Relaxed surfaces of KY2Ge2Te2 (R-3m)

Miller indices refer to the conventional cell with roughly a = 4.2 Å, c = 39.1 Å. A slab's termination, or an adsorbate's site, needn't be the most stable one. Unless it was free, the lattice is the bulk crystal's, which may come from another functional.

A (1 0 -1 10) slab (16 Ge, 8 K, 16 Te and 16 Y atoms), relaxed in r2SCAN+rVV10 with the first 26 atoms held:
56
Lattice="8.6116 0 0 0 17.5953 0 0 0 26.1172" pbc="T T F"
Te 0 13.288 11.227
Te 4.306 13.288 11.227
Ge 2.153 7.749 11.486
Ge 6.459 7.749 11.486
Y 2.153 11.148 11.606
Y 6.459 11.148 11.606
Y 0 5.603 11.872
Y 4.306 5.603 11.872
Ge 0 9.002 11.992
Ge 4.306 9.002 11.992
Te 2.153 3.463 12.251
Te 6.459 3.463 12.251
K 0 0.895 13.059
K 4.306 0.895 13.059
Te 2.153 15.922 13.866
Te 6.459 15.922 13.866
Ge 0 10.384 14.125
Ge 4.306 10.384 14.125
Y 0 13.782 14.245
Y 4.306 13.782 14.245
Y 2.153 8.237 14.511
Y 6.459 8.237 14.511
Ge 2.153 11.636 14.631
Ge 6.459 11.636 14.631
Te 0 6.098 14.891
Te 4.306 6.098 14.891
K 0 12.885 7.776
Te 2.191 10.544 8.52
Te 6.421 10.544 8.52
Ge 0 5.114 8.864
Ge 4.306 5.116 8.874
Ge 2.149 6.415 9.028
Ge 6.463 6.415 9.028
Y 0 8.526 9.152
Y 4.306 8.498 9.16
Te 0 0.942 9.314
Te 4.306 0.965 9.315
Y 2.151 3.07 9.338
Y 6.461 3.07 9.338
K 2.196 15.958 10.343
K 6.416 15.958 10.343
K 2.11 3.428 15.774
K 6.501 3.428 15.774
Te 0 0.825 16.803
Te 4.306 0.848 16.803
Y 2.155 16.316 16.779
Y 6.456 16.316 16.779
Y 0 10.887 16.957
Y 4.306 10.859 16.965
Ge 2.157 12.97 17.089
Ge 6.455 12.97 17.089
Ge 0 14.269 17.243
Ge 4.306 14.272 17.253
Te 2.115 8.842 17.597
Te 6.497 8.842 17.597
K 4.306 6.501 18.341

A (1 0 -1 10) slab (8 Ge, 4 K, 8 Te and 8 Y atoms), relaxed in r2SCAN+rVV10 with the first 12 atoms held:
28
Lattice="4.3058 0 0 0 17.5953 0 0 0 25.3098" pbc="T T F"
Te 0 13.288 11.227
Ge 2.153 7.749 11.486
Y 2.153 11.148 11.606
Y 0 5.603 11.872
Ge 0 9.002 11.992
Te 2.153 3.463 12.251
K 0 0.895 13.059
Te 2.153 15.922 13.866
Ge 0 10.384 14.125
Y 0 13.782 14.245
Y 2.153 8.237 14.511
Ge 2.153 11.636 14.631
K 0 12.872 7.898
Te 2.153 10.478 8.445
Ge 0 5.092 8.845
Ge 2.153 6.359 8.995
Y 0 8.423 9.169
Te 0 0.917 9.258
Y 2.153 3.054 9.346
K 2.153 16.05 10.463
Te 0 6.094 14.889
K 2.153 3.573 16.074
Te 0 0.804 16.772
Y 2.153 16.306 16.787
Y 0 10.796 16.991
Ge 2.153 12.931 17.044
Ge 0 14.233 17.246
Te 2.153 8.782 17.545
